Relaxed structures from a DFT study of interstitial O near the interface of amorphous HfO2 on amorphous In3GaZn2O8

They can include metastable forms and reference structures, such as a clean host or a free molecule. Learned potentials proposed many of the starting structures, and made any amorphous part.

A periodic cell (Ga20Hf80In60O321Zn40), relaxed in HSE06:
521
Lattice="11 11 0 -11 11 0 0 0 26.6804" pbc="T T T"
O 4.368 5.832 0.348
In 1.723 9.267 0.276
O 4.349 16.773 0.318
In 1.726 20.238 0.275
O -5.941 11.02 0.529
O 5.05 11.057 0.548
O -7.511 8.283 0.715
O 3.483 8.318 0.732
Ga 0.83 4.083 0.764
Ga 0.824 15.089 0.757
O -0.486 5.408 0.928
O -0.494 16.403 0.934
In -1.357 1.832 0.961
In -1.37 12.84 0.953
O 0.409 7.803 1.122
Zn -5.936 12.869 1.116
Zn 5.072 12.913 1.128
O 0.423 18.779 1.123
O -3.96 5.309 1.42
Zn -4.097 7.396 1.415
Zn 6.908 7.414 1.433
O -3.96 16.329 1.429
O -3.571 9.682 1.469
O 7.433 9.693 1.477
O -2.145 7.365 1.561
O -2.137 18.372 1.582
In -1.392 9.412 1.791
In -1.388 20.41 1.801
O 0.609 2.595 1.923
O 0.694 10.233 1.9
In -9.1 11.94 1.938
In 1.898 11.962 1.947
O 0.596 13.604 1.918
O 0.696 21.212 1.903
O 1.947 5.083 1.963
In -6.148 9.519 1.964
In 4.851 9.542 1.969
O 1.945 16.073 1.968
In 3.66 6.555 2.125
In 3.663 17.528 2.096
Zn -3.786 11.417 2.316
Zn 7.218 11.426 2.322
In -2.099 5.278 2.354
Ga 0.73 6.471 2.402
O -7.442 13.151 2.44
O 3.562 13.167 2.447
Zn -5.08 15.133 2.387
In -2.104 16.282 2.363
Ga 0.738 17.462 2.415
O -1.768 11.425 2.479
O 9.239 11.423 2.49
O -4.556 13.287 2.514
O 6.457 13.301 2.522
Zn 5.957 15.15 2.465
O -1.82 3.218 2.77
O -5.618 7.627 2.752
O 5.383 7.649 2.767
O -1.832 14.22 2.774
O -7.889 10.407 2.923
O 3.104 10.425 2.929
Zn 3.029 3.829 3.263
O 2.109 7.377 3.271
Zn 3.023 14.834 3.277
O 2.127 18.366 3.268
O 4.612 5.045 3.426
O 4.607 16.047 3.444
O -5.24 10.706 3.553
O 5.76 10.722 3.559
O -0.514 5.996 3.657
In 1.514 9.269 3.692
O -0.503 16.979 3.667
In 1.523 20.254 3.696
O -0.762 9.113 3.88
Zn -6.799 11.845 3.853
Zn 4.199 11.857 3.86
O -0.751 20.102 3.89
In 0.008 3.339 4.005
Zn 7.784 13.45 3.98
Zn -3.243 13.457 3.971
In -0.001 14.359 4.006
O -3.117 5.626 4.235
O 0.654 1.271 4.314
O 0.653 12.286 4.308
O -3.102 16.637 4.251
In -1.075 11.133 4.52
In 9.928 11.116 4.532
O 1.849 3.998 4.746
In -5.251 6.586 4.664
In 5.762 6.579 4.66
In -1.784 7.399 4.663
In -1.777 18.395 4.674
O 1.844 14.999 4.759
O -3.74 8.101 4.865
O 7.265 8.104 4.869
O -3.011 11.684 4.937
O 7.995 11.68 4.943
In -4.385 9.939 5.325
In 6.609 9.937 5.326
O -7.546 12.306 5.513
O 3.449 12.316 5.52
O -1.209 3.664 5.629
O -1.205 14.673 5.643
O 3.813 6.903 5.66
O -9.173 9.298 5.744
O 1.822 9.303 5.738
O -3.941 14.1 5.686
O 7.056 14.095 5.685
O 3.812 17.903 5.674
Ga -2.922 4.655 5.849
Ga -2.915 15.656 5.859
In 2.592 5.256 6.216
In 2.588 16.258 6.227
O -4.693 5.516 6.348
O -6.277 9.698 6.323
O 4.715 9.704 6.317
In -9.486 12.083 6.258
In 1.508 12.101 6.258
O -4.691 16.518 6.352
O -1.12 7.909 6.546
Ga -7.669 8.464 6.514
Ga 3.327 8.463 6.502
O -0.376 11.017 6.524
O 10.629 11 6.532
O -1.113 18.899 6.558
Ga -6.756 11.393 6.918
Ga 4.236 11.395 6.922
In -3.39 12.424 6.949
Zn -5.5 14.591 6.872
Zn 5.496 14.589 6.875
Zn 0.293 9.156 6.97
In 7.604 12.418 6.951
Zn 0.301 20.142 6.982
O -3.576 10.359 7.201
O 7.419 10.354 7.203
O -2.192 5.289 7.444
O -5.447 12.565 7.396
O 5.549 12.564 7.399
O 3.827 4.256 7.488
O 1.006 5.486 7.473
O 3.826 15.257 7.495
O -2.196 16.289 7.462
O 1.004 16.491 7.486
In -0.437 3.945 7.653
In -0.438 14.95 7.669
O 0.834 2.221 7.91
Ga -1.867 7.021 7.93
O -8.279 11.257 7.911
O 2.714 11.265 7.918
O 0.833 13.227 7.921
Ga -1.863 18.021 7.947
O -1.934 2.287 8.062
O -1.935 13.296 8.068
Zn -4.657 6.041 8.169
O 2.796 8.093 8.229
Zn -4.646 17.043 8.174
O 2.798 19.088 8.239
In 10.283 11.549 8.565
In -0.718 11.561 8.566
O -3.477 7.534 8.727
O 7.526 7.537 8.739
O -4.674 15.071 8.805
O 6.323 15.068 8.805
O 0.455 9.75 8.854
O 0.462 20.737 8.866
Zn 1.464 6.699 8.964
Zn 1.459 17.695 8.982
In -3.98 9.636 9.079
In 7.019 9.64 9.085
O -0.605 6.997 9.275
Zn -8.88 12.902 9.346
O -0.605 17.995 9.296
Zn -5.581 12.305 9.411
Zn 5.416 12.305 9.416
Zn 2.117 12.903 9.36
In 4.299 4.446 9.536
In -8.397 9.755 9.525
In 2.596 9.756 9.525
In 4.294 15.445 9.544
O -5.982 10.373 9.566
O 5.012 10.374 9.568
In -2.992 3.334 9.738
O -1.983 10.025 9.726
O 9.022 10.016 9.733
O -3.716 12.249 9.727
O 7.284 12.233 9.723
O -0.981 4.208 9.774
O -5.748 6.401 9.827
O 5.259 6.4 9.834
In -2.992 14.343 9.753
O -0.982 15.213 9.793
O -7.025 13.434 9.873
O 3.974 13.434 9.884
O 2.651 5.631 10.229
Ga -0.519 8.781 10.24
O 2.646 16.627 10.245
Ga -0.515 19.774 10.258
O -0.588 1.166 10.513
O -0.595 12.18 10.517
O 1.314 8.021 10.681
O -8.696 11.42 10.726
O 2.303 11.419 10.744
O 1.315 19.006 10.708
Ga -1.221 5.877 10.754
Ga -1.22 16.877 10.783
In -4.014 7.027 10.981
In 6.988 7.031 10.994
In 3.764 7.151 11.138
In 3.756 18.152 11.137
O 1.636 2.929 11.166
O -3.008 5.24 11.155
O -4.357 9.048 11.155
O 6.639 9.052 11.158
In -2.494 11.561 11.25
O 1.634 13.937 11.18
O -3.011 16.241 11.172
O -1.858 7.633 11.307
In 8.511 11.554 11.252
O -1.858 18.633 11.329
O -7.432 9.123 11.518
O 3.568 9.122 11.518
Ga -5.841 10.102 11.533
Ga 5.155 10.105 11.533
In -0.402 2.998 11.562
In -0.405 14.007 11.583
O -2.496 2.679 11.754
Zn -10.252 11.346 11.835
Zn 0.736 11.363 11.837
O -2.499 13.683 11.776
In -7.441 12.886 11.903
In 3.552 12.897 11.917
In 2.029 4.747 12.077
O -0.137 5.202 12.132
O -0.225 9.666 12.056
O -6.957 15.037 12.096
O 4.036 15.044 12.103
In 2.019 15.753 12.103
O -0.219 20.655 12.077
O -5.578 11.86 12.212
O 5.415 11.859 12.222
O -0.142 16.206 12.168
O -5.605 6.728 12.542
O 5.397 6.729 12.555
In 1.3 8.305 12.748
In 1.295 19.282 12.779
Zn -2.974 4.175 12.892
Zn -2.977 15.181 12.916
O -2.937 10.681 13.033
O 8.053 10.68 13.034
O -0.201 1.476 13.143
O 2.586 6.567 13.117
In -1.897 8.771 13.062
In -1.9 19.771 13.083
O -0.173 12.498 13.156
O 2.593 17.564 13.152
Ga 4.958 5.071 13.272
Ga 4.957 16.077 13.269
O -8.394 11.953 13.522
O 2.629 12.012 13.572
O -5.801 9.834 13.656
O 5.203 9.836 13.675
O -0.321 7.462 13.815
O -4.626 15.082 13.824
O 6.383 15.091 13.804
O 1.223 3.888 13.907
O 1.224 14.915 13.948
O -0.324 18.461 13.855
Zn -5.146 8.029 13.979
Zn 5.85 8.025 14.006
O -3.283 7.738 14.102
O 7.713 7.735 14.119
Hf -4.641 11.398 14.206
Hf 6.354 11.4 14.21
Hf -0.054 5.541 14.304
Zn -7.635 10.326 14.309
Zn 3.371 10.364 14.32
O -1.802 4.523 14.399
O -1.822 15.575 14.424
Hf -0.047 16.552 14.37
Hf 1.188 1.99 14.633
O 2.242 8.775 14.564
O 2.223 19.732 14.625
Zn -1.214 11.729 14.698
Zn 9.789 11.706 14.709
Hf 1.19 13.016 14.686
O 4.291 5.29 14.997
O 4.309 16.287 15.006
O -5.774 12.903 15.097
O 5.222 12.923 15.106
Hf 3.09 6.999 15.294
Hf 3.119 17.983 15.342
O -10.514 10.915 15.374
O 0.49 10.952 15.385
O -2.931 11.493 15.393
O 8.068 11.471 15.392
Zn -2.731 6.732 15.583
Zn -2.729 17.711 15.592
O -0.513 2.423 15.681
O 1.445 5.888 15.718
O -6.115 7.954 15.68
O 4.856 7.966 15.7
O -0.553 13.446 15.667
Hf -5.213 14.892 15.791
Hf 5.824 14.906 15.778
O 1.471 16.894 15.813
O -1.012 5.95 16.195
O -5.127 10.729 16.166
O 5.861 10.758 16.193
O -8.51 13.249 16.165
O 2.463 13.369 16.236
O -7.868 10.636 16.272
O 3.123 10.706 16.292
O -1.006 16.943 16.252
Hf -1.721 3.84 16.43
O -4.055 5.461 16.4
O -3.535 13.833 16.419
O 7.495 13.826 16.395
Hf -1.746 14.858 16.45
O -4.088 16.459 16.402
Hf -9.638 9.721 16.683
Hf 1.371 9.749 16.69
Hf -6.663 12.143 16.828
Hf 4.337 12.216 16.844
O 2.319 7.838 17.109
O -3.357 7.937 17.092
O 7.622 7.946 17.079
Hf -5.192 8.92 17.203
Hf 5.793 8.934 17.213
O 2.456 18.816 17.245
Hf -3.219 11.947 17.324
Hf 7.787 11.932 17.318
O -6.43 14.371 17.323
O 4.662 14.4 17.343
O -0.273 8.31 17.374
O -0.224 19.287 17.391
Hf 0.585 6.456 17.52
O 0.22 4.165 17.592
O 0.14 15.127 17.607
Hf 0.637 17.416 17.637
O -1.536 10.718 17.689
O 9.459 10.702 17.679
Hf 2.073 3.279 17.795
Hf 2.02 14.328 17.91
O -1.734 2.118 18.217
O -2.293 4.7 18.194
O 2.51 5.388 18.231
O -1.743 13.114 18.236
O -2.36 15.681 18.227
O -5.073 12.282 18.305
O 5.944 12.282 18.323
Hf -3.878 6.024 18.36
Hf -1.98 8.846 18.378
Hf -3.925 17.019 18.361
Hf -1.971 19.819 18.362
O -5.68 7.394 18.454
O 5.316 7.41 18.484
O -6.493 9.905 18.52
O -3.786 10.043 18.53
O 7.217 10.04 18.536
O -9.728 10.674 18.471
O 1.293 10.682 18.49
O 4.502 9.907 18.566
O -7.653 12.789 18.62
O 3.369 12.902 18.682
O 2.184 16.194 18.714
O 0.896 2.163 19.091
O 0.909 13.155 19.134
Hf -0.509 0.599 19.217
Hf -0.504 11.593 19.234
O -5.024 15.764 19.293
O 6.017 15.804 19.323
Hf -0.875 3.71 19.424
O 2.663 4.503 19.388
Hf -7.357 8.171 19.415
Hf -5.838 13.989 19.441
Hf 5.245 14.009 19.444
Hf -0.95 14.706 19.446
O -0.167 5.888 19.476
O -2.59 7.186 19.508
O -0.309 16.898 19.515
O -2.659 18.197 19.509
Hf 3.733 8.19 19.558
O 1.632 7.76 19.834
O 1.528 18.746 19.763
O -0.955 9.507 20.014
Hf -5.105 10.742 20.029
Hf 5.92 10.75 20.04
O -0.985 20.5 20.01
Hf -8.521 11.704 20.098
Hf 2.506 11.712 20.106
O -4.202 13.384 20.46
O 6.832 13.431 20.505
Hf 1.541 16.807 20.636
O -1.163 1.982 20.685
O -2.271 4.531 20.689
Hf 1.589 5.818 20.709
O -6.513 12.064 20.725
O 4.522 12.066 20.737
O -1.166 12.963 20.7
O 3.644 17.578 20.663
O 3.697 6.563 20.756
O -8.285 9.748 20.752
O 2.75 9.784 20.822
O -2.294 15.511 20.76
O -5.934 9.057 20.902
O 5.094 9.06 20.964
O -10.374 11.22 21.004
O 0.646 11.221 21.011
O 0.487 15.017 21.04
O 0.427 4.05 21.116
Hf -1.645 6.345 21.149
O 4.314 14.712 21.147
Hf 0.739 9.112 21.216
Hf -1.693 17.36 21.154
Hf 0.712 20.098 21.192
O -6.539 14.688 21.275
O -3.681 10.63 21.384
O 7.332 10.668 21.399
O -8.707 12.985 21.715
O 2.311 12.96 21.729
O 0.142 7.012 21.901
Hf -3.584 14.461 21.94
O 0.121 18.004 21.882
Hf -3.478 3.499 21.967
Hf 0.302 2.184 22.092
O -2.909 7.609 22.096
Hf 0.323 13.176 22.076
O -2.956 18.639 22.097
Hf 4.414 16.512 22.23
Hf 4.435 5.498 22.34
O -4.565 5.216 22.38
O -4.547 16.241 22.416
O 2.27 16.651 22.534
O 2.264 5.647 22.591
Hf -7.091 9.152 22.601
Hf 3.91 9.194 22.669
Hf -2.767 9.528 22.658
Hf 8.235 9.544 22.665
Hf -6.858 13.152 22.687
Hf 4.169 13.183 22.661
O -0.749 9.418 22.806
O 1.974 19.574 22.825
O -0.755 20.417 22.807
O 1.982 8.594 22.864
O -2.113 5.365 23.063
O -6.789 11.043 23.125
O -2.08 16.45 23.099
O 4.223 11.09 23.155
O 6.219 13.381 23.245
O -2.14 13.663 23.24
O -2.073 2.63 23.261
O -6.18 7.386 23.265
O 4.809 7.422 23.325
O -4.816 13.353 23.265
O 4.056 15.072 23.634
O 0.607 0.696 23.73
O 4.024 4.049 23.712
O 0.61 11.7 23.727
O 0.44 3.265 23.846
Hf -3.711 6.59 23.792
O 0.41 14.265 23.818
Hf -3.695 17.615 23.817
Hf 1.357 17.877 23.823
Hf 1.359 6.902 23.863
O -2.367 10.932 24.23
O -3.694 8.654 24.254
O 7.326 8.668 24.278
O 8.64 10.932 24.251
Hf -1.289 15.239 24.54
Hf -1.267 4.233 24.556
O -7.792 12.809 24.587
O 3.22 12.878 24.583
Hf -0.476 10.272 24.693
Hf -3.45 12.711 24.656
Hf 7.556 12.717 24.66
Hf -0.467 21.264 24.698
O -7.238 9.201 24.845
O -0.05 5.929 24.927
O 3.763 9.258 24.881
O -4.855 11.206 24.941
O -0.046 16.923 24.93
O -5.219 5.817 24.996
O 5.768 5.83 25
O 6.156 11.217 24.952
O 2.827 17.316 25.036
O 2.822 6.346 25.08
O 0.604 19.519 25.246
Hf 1.179 1.916 25.269
O 0.6 8.531 25.255
Hf -6.864 11.111 25.275
Hf 4.146 11.178 25.297
Hf 1.167 12.927 25.267
O -2.956 3.523 25.464
O -2.56 6.252 25.469
O -2.962 14.514 25.475
O -2.572 17.245 25.511
Hf -6.491 7.394 25.585
Hf 4.515 7.434 25.605
Hf 3.846 15.338 25.601
Hf 3.851 4.381 25.667
Hf -3.696 9.91 26.076
Hf 7.325 9.923 26.083
O -0.136 0.589 26.203
O -0.405 3.142 26.223
O -1.694 9.169 26.215
O -0.147 11.593 26.196
O -0.41 14.143 26.21
O -1.679 20.169 26.23
O 2.17 3.521 26.301
Zn -4.243 4.683 26.302
O 2.154 14.538 26.283
Zn -4.212 15.72 26.3
Hf -0.97 7.13 26.373
O 5.269 14.19 26.396
Hf -0.955 18.121 26.376
O -4.939 8.312 26.547
O -8.608 11.281 26.524
O 2.381 11.329 26.518
O -5.737 14.246 26.484
O 6.068 8.334 26.56
O -3.036 11.974 26.612
O 7.973 11.984 26.622
